Relaxed structures: amorphous SiO2/HfO2 with an oxide layer of 75% V and 25% Al

Each slab has the added oxide between SiO2 below and HfO2 above. Learned potentials melted, quenched and relaxed it. DFT then relaxed only its middle, for up to 12 steps.

A slab (Al2Hf24O114Si24V6), relaxed in r2SCAN:
170
Lattice="10.5 0 0 0 10.5 0 0 0 30" pbc="T T F"
O 2.996 5.014 5.26
O 5.246 6.572 5.601
O 5.366 3.873 5.661
Si 4.455 5.193 5.963
O 0.257 4.085 6.225
O 7.318 8.254 6.196
Si 1.819 4.564 6.328
O 7.016 1.911 6.4
O 10.146 8.079 6.55
Si 5.887 7.631 6.686
O 3.101 0.407 6.781
O 2.465 3.141 6.849
Si 5.922 2.995 6.921
O 4.772 8.794 6.939
O 1.563 6.036 6.991
Si 8.675 8.676 7.033
O 8.685 10.321 7.082
Si 8.118 1.306 7.434
Si 0.922 7.451 7.43
O 2.119 8.527 7.367
Si 3.167 1.871 7.529
O 9.255 2.443 7.545
Si 3.418 9.474 7.514
O 4.248 5.209 7.621
O 4.739 2.2 7.677
Si 10.026 3.853 7.678
O 6.521 4.073 8.012
O 9.201 5.213 8.078
O 6.17 6.789 8.059
Si 5.619 5.339 8.531
O 8.483 7.932 8.459
O 7.323 1.287 8.848
O 0.644 3.569 8.832
O 0.328 7.123 8.924
O 2.486 1.594 8.985
Si 9.276 6.598 8.977
O 3.622 9.763 9.117
Si 2.631 0.248 9.914
O 5.054 5.15 9.991
O 1.092 10.2 10.075
Si 7.477 1.181 10.484
Si 0.657 3.471 10.472
O 9.002 6.523 10.546
O 8.887 0.343 10.672
Si 10.475 0.446 11.009
O 0.414 1.979 10.976
O 6.119 0.512 11.088
O 2.022 4.024 11.158
O 9.952 4.304 11.182
O 3.455 0.277 11.305
O 7.576 2.573 11.361
Si 5.057 5.149 11.586
Si 9.877 5.832 11.729
O 6.373 6.05 11.878
Si 4.901 10.431 11.995
O 0.932 6.218 12.071
O 5.311 3.645 12.169
O 3.659 5.737 12.174
Si 2.15 5.141 12.349
O 5.438 8.901 12.363
O 0.3 10.377 12.496
Si 6.774 3.123 12.697
O 8.946 6.183 12.997
O 8.663 8.858 13.088
Si 7.353 5.966 13.171
O 4.549 0.493 13.477
O 7.344 4.388 13.557
V 9.99 9.436 13.728
O 6.792 1.979 13.816
O 1.956 4.534 13.845
Si 5.897 8.506 13.887
O 6.622 7.07 14.125
O 0.475 8.248 14.48
O 4.434 8.449 14.722
O 6.692 9.679 14.668
Al 3.769 10.124 14.76
O 9.789 0.045 15.138
Hf 6.446 0.961 15.403
Si 2.478 4.426 15.397
O 2.184 10.342 15.502
O 3.715 5.432 15.579
O 2.864 2.894 15.773
Al 1.244 8.855 15.943
O 4.557 0.577 16.026
O 8.235 7.822 16.244
O 1.29 4.814 16.49
Hf 4.185 7.131 16.462
O 2.402 7.826 16.605
O 8.072 1.046 16.67
V 9.697 0.54 16.807
Hf 2.87 1.326 16.922
O 0.419 1.723 17.017
O 5.945 2.495 16.978
O 6.031 6.26 17.113
O 5.594 8.758 17.316
O 0.093 9.389 17.261
V 7.229 7.677 17.446
O 10.443 6.67 17.97
V 0.648 5.268 18.071
O 2.285 10.173 18.283
O 3.853 6.641 18.433
O 4.428 0.984 18.605
V 5.749 2.532 18.59
O 2.322 2.323 18.68
O 7.823 6.472 18.715
O 7.687 9.003 18.681
O 9.623 0.542 18.758
O 4.516 3.887 18.805
O 9.974 4.024 18.772
V 0.863 9.54 19.001
O 6.966 3.756 19.091
Hf 5.742 5.647 19.076
Hf 5.707 9.724 19.121
O 6.761 1.116 19.283
Hf 0.308 2.209 19.281
O 1.799 5.287 19.388
O 1.523 8.182 19.724
O 5.616 7.664 19.803
O 1.021 0.292 20.239
Hf 3.462 7.496 20.156
Hf 3.011 0.9 20.263
Hf 3.019 3.955 20.328
Hf 8.319 0.34 20.394
Hf 8.464 4.441 20.372
Hf 7.821 7.654 20.461
O 4.006 9.532 20.5
O 9.252 2.354 20.723
O 4.158 5.703 20.823
O 6.908 5.709 20.82
O 9.438 9.189 20.761
O 4.284 2.353 20.861
O 1.556 2.628 20.867
O 9.498 6.016 20.855
O 6.831 9.547 20.896
O 3.094 0.639 22.481
O 8.345 0.639 22.47
O 3.095 4.117 22.479
O 8.345 4.116 22.471
O 3.107 7.627 22.476
O 8.358 7.627 22.466
O 0.375 0.63 22.676
O 5.622 0.629 22.675
O 0.375 4.123 22.677
O 5.624 4.123 22.675
O 0.385 7.626 22.667
O 5.633 7.627 22.663
Hf 4.506 2.377 22.967
Hf 9.758 2.375 22.96
Hf 4.519 5.875 22.957
Hf 9.771 5.874 22.953
Hf 4.518 9.377 22.959
Hf 9.771 9.376 22.951
Hf 1.848 0.627 24.067
Hf 7.101 0.628 24.059
Hf 1.85 4.122 24.066
Hf 7.101 4.122 24.059
Hf 1.856 7.625 24.06
Hf 7.108 7.626 24.051
O 3.144 2.378 24.448
O 8.395 2.377 24.439
O 3.152 5.875 24.43
O 8.403 5.875 24.422
O 3.152 9.378 24.431
O 8.403 9.379 24.42
O 0.701 2.375 24.489
O 5.953 2.377 24.488
O 0.711 5.879 24.484
O 5.963 5.88 24.48
O 0.711 9.373 24.483
O 5.964 9.374 24.481

A slab (Al2Hf24O114Si24V6), relaxed in r2SCAN:
170
Lattice="10.5 0 0 0 10.5 0 0 0 30" pbc="T T F"
O 10.183 8.895 5.434
O 0.717 1.18 5.657
O 9.416 6.224 5.705
O 10.373 3.712 5.783
O 7.665 4.291 6.055
Si 0.645 10.102 6.129
O 4.187 0.811 6.152
O 5.076 3.48 6.197
Si 9.2 7.764 6.2
O 2.51 2.918 6.334
O 7.568 8.087 6.254
O 2.205 9.547 6.285
Si 9.216 4.729 6.359
Si 0.905 2.618 6.46
O 4.89 8.663 6.607
Si 3.995 2.358 6.726
Si 6.223 4.49 6.803
O 5.842 6.102 6.764
Si 3.746 9.859 6.825
Si 6.169 7.696 7.063
O 10.27 10.38 7.462
O 9.73 7.758 7.735
O 9.373 4.705 7.989
O 0.59 2.769 8.08
O 4.166 2.169 8.346
O 6.368 3.982 8.33
O 3.679 10.112 8.446
Si 9.988 9.17 8.476
O 6.127 0.39 8.627
O 6.428 7.874 8.686
Si 10.389 3.931 9.002
Si 4.596 0.791 9.108
O 0.977 9.071 9.097
O 8.571 9.499 9.153
O 8.243 1.664 9.402
Si 7.521 0.214 9.514
O 1.092 4.845 9.59
Si 5.784 4.296 9.82
Si 6.772 7.119 10.045
O 5.795 5.867 10.105
O 4.257 3.938 10.213
O 8.312 6.601 10.244
O 9.556 3.61 10.319
Si 8.248 2.75 10.614
O 1.875 7.053 10.648
Si 1.122 8.483 10.64
O 4.553 0.741 10.708
O 6.849 3.533 10.756
Si 1.311 5.585 11.006
O 7.313 0.018 11.111
O 2.442 2.122 11.216
O 10.085 8.265 11.198
O 6.485 8.082 11.312
Si 3.317 3.516 11.46
Si 9.258 6.913 11.519
O 1.875 9.395 11.72
O 10.384 5.777 11.816
O 2.384 4.765 11.908
Si 3.692 1.297 11.973
O 8.494 2.129 12.074
Si 7.819 0.717 12.479
O 4.284 2.731 12.546
O 8.232 6.913 12.847
Si 6.642 7.579 12.84
O 3.504 0.158 13.087
O 5.516 6.487 13.106
Si 2.484 9.39 13.246
O 9.004 0.005 13.331
O 6.531 0.887 13.424
O 3.127 7.991 13.763
O 6.572 8.687 13.995
O 1.322 9.748 14.35
O 7.66 4.52 14.421
O 10.305 7.433 14.501
O 4.944 4.431 14.637
O 1.037 2.063 14.691
Hf 9.17 5.921 14.75
Hf 4.308 6.564 14.67
O 0.071 4.612 14.831
Hf 10.06 0.678 14.853
Hf 6.404 10.375 15.065
V 6.361 4.142 15.433
Al 0.71 8.49 15.478
Si 0.427 3.248 15.606
O 4.537 0.126 15.717
O 6.483 2.455 15.721
O 6.204 6.255 15.72
O 3.003 5.397 15.818
O 8.102 0.476 15.973
O 9.525 2.437 15.965
O 4.509 7.979 16.207
O 10.184 9.716 16.216
O 3.588 2.528 16.676
O 8.65 6.237 16.687
O 7.197 8.839 16.738
V 6.015 7.539 16.846
O 1.244 3.649 16.971
O 1.215 7.666 16.955
V 4.314 1.066 17.135
V 3.063 4.356 17.137
O 7.068 4.253 17.343
Al 8.749 9.732 17.303
Hf 7.891 2.207 17.356
O 5.972 1.031 17.828
O 4.656 4.407 17.757
O 9.319 3.779 18.067
V 8.488 5.253 18.139
O 3.329 0.328 18.274
O 8.974 0.704 18.317
O 2.456 5.4 18.436
O 5.825 6.848 18.352
V 0.393 7.542 18.455
O 9.587 8.619 18.51
O 10.167 5.946 18.749
Hf 0.773 4.016 19.151
O 2.274 2.769 19.281
O 7.286 2.536 19.36
Hf 5.803 3.968 19.362
O 6.6 9.197 19.544
O 7.545 5.499 19.628
O 1.501 7.79 19.683
Hf 6.34 0.705 20.029
O 4.819 2.38 19.978
Hf 9.896 0.922 20.207
Hf 3.02 1.197 20.188
O 10.158 2.785 20.153
Hf 2.936 6.374 20.248
Hf 6.124 7.511 20.298
O 4.281 7.83 20.427
O 1.222 0.193 20.594
O 4.709 5.21 20.584
O 1.354 5.126 20.734
O 4.601 0.006 20.762
O 8.159 0.175 20.811
O 2.905 1.217 22.338
O 6.404 1.215 22.338
O 9.91 1.219 22.339
O 2.903 6.467 22.336
O 6.407 6.463 22.334
O 9.915 6.469 22.337
O 2.901 3.939 22.534
O 6.404 3.937 22.531
O 9.905 3.94 22.531
O 2.906 9.19 22.537
O 6.405 9.187 22.532
O 9.907 9.19 22.536
Hf 1.154 5.056 22.82
Hf 4.652 5.051 22.816
Hf 8.153 5.052 22.819
Hf 1.156 10.305 22.824
Hf 4.654 10.303 22.823
Hf 8.154 10.302 22.823
Hf 2.901 2.467 23.923
Hf 6.401 2.465 23.923
Hf 9.904 2.469 23.923
Hf 2.905 7.715 23.923
Hf 6.405 7.713 23.921
Hf 9.908 7.718 23.925
O 1.154 1.175 24.296
O 4.653 1.17 24.296
O 8.15 1.17 24.294
O 1.15 3.617 24.349
O 4.653 3.611 24.344
O 8.153 3.613 24.345
O 1.155 6.423 24.297
O 4.656 6.418 24.29
O 8.155 6.42 24.29
O 4.657 8.86 24.348
O 8.153 8.862 24.349
O 1.157 8.865 24.353

A slab (Al2Hf24O114Si24V6), relaxed in r2SCAN:
170
Lattice="10.5 0 0 0 10.5 0 0 0 30" pbc="T T F"
O 1.71 0.561 5.415
O 2.025 3.406 5.542
O 2.77 6.049 5.804
O 9.518 6.581 5.794
O 8.828 3.955 5.853
O 4.935 7.755 5.918
O 2.35 8.626 5.922
O 10.242 9.147 5.888
Si 1.447 2 6.135
O 10.325 1.927 6.258
Si 1.227 9.735 6.258
O 7.623 1.511 6.363
Si 3.375 7.465 6.373
Si 2.111 4.739 6.518
O 7.717 8.217 6.469
Si 8.882 2.516 6.63
Si 9.522 5.212 6.637
Si 9.323 7.994 6.577
Si 6.15 8.318 6.889
O 0.576 4.932 7.017
O 5.924 9.937 6.981
Si 6.875 0.625 7.529
O 2.175 1.933 7.593
O 3.033 4.495 7.814
O 1.116 10.161 7.847
O 8.635 5.38 8.005
O 3.365 7.484 7.998
O 9.944 7.774 8.083
O 8.842 2.826 8.228
O 5.944 7.46 8.269
O 8.086 10.448 8.374
O 5.98 1.523 8.521
Si 1.67 0.915 8.745
Si 8.258 4.146 8.98
Si 4.543 7.228 9.088
O 6.67 3.954 9.203
Si 3.278 4.536 9.373
O 3.074 0.601 9.537
O 4.207 3.263 9.496
Si 5.663 2.666 9.588
Si 10.394 8.088 9.576
O 0.77 1.777 9.786
O 4.175 5.822 9.799
Si 8.141 10.009 9.996
O 1.935 4.232 10.214
O 4.444 8.385 10.186
O 9.03 8.69 10.162
O 0.601 6.77 10.279
O 8.943 4.376 10.407
O 1.014 9.063 10.385
O 6.795 9.493 10.755
Si 3.726 1.123 10.949
O 5.292 1.71 10.907
Si 1.392 2.842 10.886
O 8.7 0.716 10.955
Si 1.274 7.79 11.427
O 2.667 2.163 11.615
Si 4.025 8.76 11.692
O 0.231 3.195 11.936
Si 9.286 3.929 11.915
O 3.685 10.316 11.89
O 2.766 7.789 12.03
O 8.174 2.817 12.387
Si 6.713 9.272 12.383
Si 8.3 1.187 12.476
O 0.266 7.617 12.664
O 5.281 8.569 12.691
O 9.355 5.259 12.836
O 7.013 0.287 12.948
O 7.726 8.193 13.06
Si 10.38 6.318 13.558
O 9.403 0.866 13.664
O 1.201 5.559 13.994
V 7.911 7.391 14.659
O 9.624 7.008 14.833
O 3.694 4.642 15.013
O 7.201 5.815 14.987
O 3.638 2.056 15.131
O 8.22 2.8 15.234
V 9.324 1.581 15.295
Al 2.258 5.561 15.311
O 3.584 9.452 15.415
O 0.236 2.557 15.716
O 7.529 8.391 15.812
O 5.871 2.933 15.896
V 3.566 0.654 16.015
O 2.563 7.073 16.124
V 4.345 3.62 16.227
Hf 7.231 4.35 16.297
O 9.025 0.66 16.65
O 1.592 4.576 16.645
V 3.571 8.288 16.749
O 9.331 4.611 16.765
O 2.176 0.85 16.947
O 5.375 5.103 16.87
O 4.951 0.616 16.991
V 0.24 3.695 17.065
O 5.066 7.758 17.201
O 3.744 3.386 17.816
O 3.005 9.132 18.207
O 0.134 2.316 18.368
O 7.367 4.704 18.381
O 7.238 2.015 18.576
Hf 5.523 6.04 18.629
O 7.248 9.951 18.585
O 7.299 7.149 18.663
O 0.252 7.162 18.723
O 0.122 10.058 18.676
Hf 8.887 0.607 18.832
O 0.317 4.801 18.77
O 3.439 6.506 18.849
Hf 1.886 0.491 18.942
Hf 5.643 0.69 18.872
Hf 9.027 5.949 18.987
O 3.715 1.285 19.203
Al 1.746 5.934 19.271
O 5.337 4.394 19.908
Hf 3.72 3.125 20.041
O 5.244 9.565 20.045
Hf 7.188 3.341 20.084
Hf 3.596 8.257 20.103
Hf 7.139 8.55 20.106
Hf 0.221 3.317 20.197
O 2.148 4.382 20.19
Hf 0.153 8.582 20.156
O 8.92 4.473 20.382
O 1.996 9.594 20.421
O 8.881 9.67 20.384
O 1.715 1.871 20.54
O 9 1.912 20.502
O 5.433 7.129 20.534
O 5.612 1.951 20.599
O 8.942 7.158 20.609
O 1.834 7.089 20.662
O 0.166 3.044 22.245
O 0.171 8.29 22.241
O 3.681 8.288 22.246
O 7.187 8.295 22.25
O 3.672 3.04 22.25
O 7.172 3.047 22.256
O 0.174 0.516 22.435
O 3.679 0.513 22.438
O 7.177 0.517 22.445
O 0.176 5.761 22.442
O 3.677 5.761 22.446
O 7.176 5.767 22.453
Hf 1.925 1.628 22.724
Hf 5.427 1.631 22.736
Hf 8.925 1.635 22.73
Hf 1.926 6.874 22.728
Hf 5.427 6.879 22.735
Hf 8.929 6.883 22.732
Hf 0.172 4.291 23.834
Hf 3.673 4.29 23.838
Hf 7.174 4.297 23.842
Hf 0.177 9.543 23.824
Hf 3.678 9.542 23.828
Hf 7.182 9.545 23.834
O 1.928 0.188 24.249
O 1.917 2.994 24.199
O 5.42 2.997 24.212
O 8.925 3.002 24.208
O 1.927 8.247 24.194
O 5.432 8.247 24.205
O 8.937 8.251 24.207
O 5.427 0.188 24.258
O 8.93 0.195 24.256
O 1.924 5.438 24.262
O 5.421 5.44 24.266
O 8.926 5.445 24.263

A slab (Al2Hf24O114Si24V6), relaxed in r2SCAN:
170
Lattice="10.5 0 0 0 10.5 0 0 0 30" pbc="T T F"
O 8.546 9.016 5.325
O 9.991 1.163 5.522
O 8.214 6.169 5.555
O 1.482 3.083 5.951
O 9.409 3.753 5.968
Si 7.879 7.685 6.089
Si 9.007 10.452 6.077
O 6.736 4.058 6.151
O 2.165 5.665 6.234
O 6.249 7.796 6.244
O 7.59 0.715 6.294
Si 10.462 2.546 6.312
Si 8.198 4.75 6.398
O 3.49 7.952 6.538
O 4.088 3.887 6.571
Si 2.477 4.132 6.719
O 5.176 10.099 6.76
Si 4.969 8.501 6.982
Si 2.273 7.023 7.133
Si 5.566 3.624 7.2
O 0.841 7.789 7.182
Si 6.334 0.602 7.312
O 9.816 9.944 7.402
O 5.664 2.043 7.512
O 8.616 7.689 7.527
O 10.492 2.224 7.894
Si 10.016 8.405 7.903
O 8.33 4.993 8.015
O 2.137 4.033 8.304
O 5.89 4.426 8.599
O 4.992 8.235 8.571
O 6.987 0.029 8.677
O 2.608 6.528 8.658
Si 0.786 1.737 9.226
O 2.388 1.297 9.309
Si 7.31 4.896 9.279
Si 5.825 9.463 9.448
Si 2.237 5.189 9.47
O 10.232 8.306 9.497
O 0.01 0.395 9.603
O 4.574 10.371 10.007
O 7.836 3.62 10.171
O 7.331 6.199 10.224
Si 3.018 0.183 10.342
O 0.837 5.248 10.348
O 2.04 9.36 10.264
Si 0.414 9.52 10.298
O 0.527 2.732 10.451
O 3.392 4.876 10.549
O 6.729 8.757 10.55
Si 6.94 7.335 11.333
Si 0.548 4.016 11.405
O 8.785 1.498 11.592
Si 8.232 3.02 11.605
O 10.28 9.679 11.758
O 2.824 0.626 11.926
O 5.586 6.934 12.061
O 9.543 3.962 12.15
Si 3.198 4.883 12.171
O 1.822 3.952 12.423
Si 9.531 0.4 12.513
O 8.101 7.677 12.456
O 6.943 3.023 12.582
O 2.748 6.326 12.731
O 4.591 4.345 12.782
O 3.882 8.923 12.975
V 2.703 10.003 13.326
O 0.199 1.131 13.434
O 8.448 10.167 13.432
Si 6.02 4.029 13.513
Al 5.104 7.731 13.514
O 10.416 6.15 13.652
Al 1.444 6.922 13.675
O 1.326 8.805 13.716
O 7.129 5.179 13.812
Si 7.89 8.675 13.761
O 6.357 8.742 14.12
Hf 9.038 4.992 14.416
O 3.084 0.212 14.763
O 4.474 6.796 14.808
O 5.568 3.315 14.89
O 9.575 3.111 15.044
V 0.023 1.671 15.143
O 8.763 8.223 15.095
O 1.732 7.019 15.44
Hf 0.264 8.862 15.574
O 9.869 0.239 15.783
O 1.463 1.83 15.961
V 3.336 6.391 15.99
O 3.473 4.614 16.084
O 8.727 5.701 16.169
Si 4.777 3.627 16.282
O 1.63 9.551 16.769
O 4.231 2.221 16.866
Hf 3.04 0.637 16.963
O 6.322 7.872 17.036
O 4.732 9.984 16.989
Hf 8.279 7.353 17.098
O 5.792 4.436 17.256
O 3.751 7.172 17.316
O 10.207 7.993 17.32
V 5.968 9.271 17.941
O 6.425 0.758 18.348
O 7.875 9.196 18.461
O 10.09 2.468 18.64
Hf 1.194 8.544 18.667
O 2.274 2.115 18.803
O 7.96 6.221 18.784
O 2.737 10.023 18.832
O 1.83 6.719 18.95
O 7.55 3.033 19.107
Hf 6.367 4.875 19.068
O 0.013 10.319 19.174
V 0.673 1.459 19.388
O 5.227 8.94 19.432
V 6.427 1.72 19.65
O 5.202 3.248 19.692
O 4.925 6.009 19.746
O 10.136 8.043 20.086
Hf 8.747 9.583 20.221
Hf 3.133 6.314 20.346
Hf 3.441 2.702 20.44
O 10.174 4.799 20.412
Hf 9.112 3.195 20.451
Hf 9.003 6.389 20.533
Hf 3.75 9.91 20.529
O 4.981 1.071 20.578
O 7.711 1.025 20.765
O 0.027 1.757 20.919
O 2.571 4.473 20.916
O 2.605 8.235 20.942
O 2.464 0.992 21.034
O 7.611 4.728 20.972
O 7.729 8.079 21.017
O 3.625 2.871 22.611
O 8.875 2.872 22.618
O 3.627 6.369 22.61
O 8.877 6.368 22.617
O 3.626 9.867 22.609
O 8.878 9.869 22.618
O 1.097 2.873 22.806
O 6.349 2.875 22.809
O 1.099 6.373 22.808
O 6.351 6.375 22.811
O 1.098 9.874 22.809
O 6.35 9.876 22.809
Hf 2.212 1.125 23.094
Hf 7.464 1.125 23.101
Hf 2.213 4.623 23.094
Hf 7.465 4.624 23.103
Hf 2.214 8.123 23.095
Hf 7.466 8.125 23.102
Hf 4.878 2.873 24.195
Hf 10.13 2.873 24.2
Hf 4.878 6.373 24.196
Hf 10.13 6.373 24.2
Hf 4.877 9.873 24.195
Hf 10.13 9.873 24.201
O 0.776 1.124 24.622
O 3.583 1.122 24.565
O 6.024 1.124 24.622
O 8.834 1.125 24.574
O 0.777 4.622 24.621
O 3.585 4.625 24.566
O 6.024 4.623 24.623
O 8.835 4.625 24.576
O 0.776 8.124 24.621
O 3.584 8.121 24.567
O 6.024 8.126 24.622
O 8.836 8.121 24.575

A slab (Al2Hf24O114Si24V6), relaxed in r2SCAN:
170
Lattice="10.5 0 0 0 10.5 0 0 0 30" pbc="T T F"
O 1.194 2.421 5.316
O 9.444 0.815 5.675
O 3.773 2.955 5.741
O 1.853 4.984 5.698
O 1.628 7.661 5.793
O 5.391 8.342 5.95
Si 2.246 3.444 6.033
O 3.962 6.274 6.02
O 7.312 9.922 5.974
O 5.031 0.62 6.09
Si 0.433 1.247 6.137
O 1.341 10.381 6.094
O 9.752 8.802 6.264
Si 2.404 6.354 6.388
O 6.418 5.698 6.521
Si 0.856 8.887 6.532
Si 8.786 10.09 6.527
Si 4.861 2.137 6.648
Si 5.823 9.786 6.563
O 6.269 3.005 6.66
Si 5.295 6.881 6.663
Si 6.443 4.4 7.513
O 0.125 1.775 7.641
O 2.088 3.343 7.632
O 2.34 6.485 8.018
O 1.108 8.76 8.129
O 8.699 10.322 8.142
O 4.353 1.982 8.199
O 5.719 9.681 8.192
O 5.27 7.155 8.265
O 5.158 4.375 8.508
O 7.704 4.504 8.544
Si 0.986 2.712 8.621
Si 1.553 7.498 9.031
Si 5.941 8.342 9.121
Si 4.582 3.092 9.34
O 0.121 3.906 9.268
O 7.542 8.308 9.415
O 0.318 6.615 9.586
Si 8.32 9.743 9.572
O 1.486 1.744 9.798
O 3.253 3.694 10.004
Si 7.787 4.406 10.208
O 7.315 0.307 10.275
Si 0.113 5.172 10.275
O 2.379 8.075 10.288
O 9.672 9.544 10.421
O 5.468 2.32 10.488
O 5.193 8.49 10.531
O 7.974 2.844 10.631
O 9.078 5.191 10.806
O 6.434 4.962 10.949
Si 6.894 1.697 10.99
Si 1.671 1.365 11.348
O 1.338 4.948 11.347
O 2.632 0.061 11.358
Si 2.706 4.063 11.476
Si 2.342 8.984 11.635
Si 10.121 9.915 11.933
O 0.244 0.922 11.997
Si 5.123 8.299 12.135
O 2.302 2.632 12.159
O 3.936 4.841 12.169
Si 5.528 5.244 12.285
O 0.849 8.901 12.313
O 6.921 1.303 12.579
O 5.588 6.831 12.559
O 3.567 8.495 12.574
O 8.768 9.861 12.797
O 6.106 9.339 12.875
Si 7.295 10.358 13.245
O 6.103 4.508 13.576
O 8.477 7.347 14.217
O 7.365 10.414 14.886
Al 5.941 4.845 15.236
O 9.845 9.766 15.306
V 8.568 6.823 15.697
O 10.1 5.831 15.838
O 4.564 5.87 15.769
O 0.311 2.795 15.949
O 7.273 5.75 15.953
O 5.908 3.249 16.075
V 8.526 9.966 16.157
V 10.31 4.334 16.727
O 8.321 8.246 16.85
O 5.342 8.385 16.839
O 1.821 0.594 16.885
V 4.305 7.03 16.99
O 2.78 7.643 17.118
V 0.524 1.508 17.166
O 9.481 0.707 17.274
O 7.077 0.356 17.438
V 5.034 2.729 17.408
O 3.738 3.799 17.429
O 8.831 4.029 17.41
O 4.535 1.05 17.487
Al 5.522 9.955 17.696
O 0.984 4.363 17.911
O 4.186 6.274 18.696
O 0.898 1.909 18.853
O 6.076 2.991 18.851
O 4.049 9.563 18.916
O 6.785 6.071 19.103
O 9.285 6.093 19.054
O 6.544 9.275 19.136
Hf 2.758 4.507 19.177
O 1.468 9.507 19.168
O 9.15 9.455 19.169
Hf 8.015 0.625 19.255
Hf 2.719 0.699 19.319
O 1.648 6.23 19.283
O 8.756 2.477 19.393
Hf 8.052 4.396 19.377
Hf 8.088 7.736 19.426
Hf 2.712 7.912 19.379
O 3.382 2.576 19.547
Hf 0.149 6.031 20.625
Hf 5.447 6.106 20.589
Hf 10.441 2.472 20.663
Hf 5.124 2.618 20.686
O 4.194 4.537 20.694
Hf 0.095 9.518 20.668
Hf 5.323 9.523 20.694
O 4.196 0.71 20.821
O 4.21 7.783 20.805
O 9.476 0.704 20.936
O 6.701 0.844 20.879
O 1.47 4.178 20.882
O 9.457 4.338 20.861
O 9.486 7.742 20.932
O 1.53 0.808 21.062
O 6.716 4.261 21.052
O 6.806 7.767 21.108
O 1.523 7.861 21.123
O 0.381 2.543 22.735
O 5.631 2.541 22.736
O 0.38 6.044 22.733
O 5.63 6.044 22.735
O 0.38 9.545 22.733
O 5.63 9.542 22.734
O 2.909 2.535 22.931
O 8.158 2.537 22.931
O 2.908 6.034 22.93
O 8.159 6.035 22.933
O 2.908 9.536 22.93
O 8.158 9.536 22.93
Hf 1.795 0.786 23.219
Hf 7.045 0.785 23.218
Hf 1.796 4.285 23.219
Hf 7.046 4.287 23.22
Hf 1.796 7.786 23.217
Hf 7.046 7.786 23.219
Hf 4.381 2.535 24.321
Hf 9.632 2.536 24.32
Hf 4.381 6.035 24.32
Hf 9.632 6.036 24.319
Hf 4.382 9.534 24.319
Hf 9.631 9.535 24.319
O 0.427 0.79 24.692
O 3.236 0.784 24.745
O 5.677 0.787 24.691
O 8.486 0.785 24.743
O 0.427 4.291 24.689
O 3.235 4.284 24.745
O 5.676 4.29 24.692
O 8.486 4.285 24.747
O 0.427 7.791 24.689
O 3.236 7.784 24.743
O 5.677 7.79 24.692
O 8.487 7.785 24.744
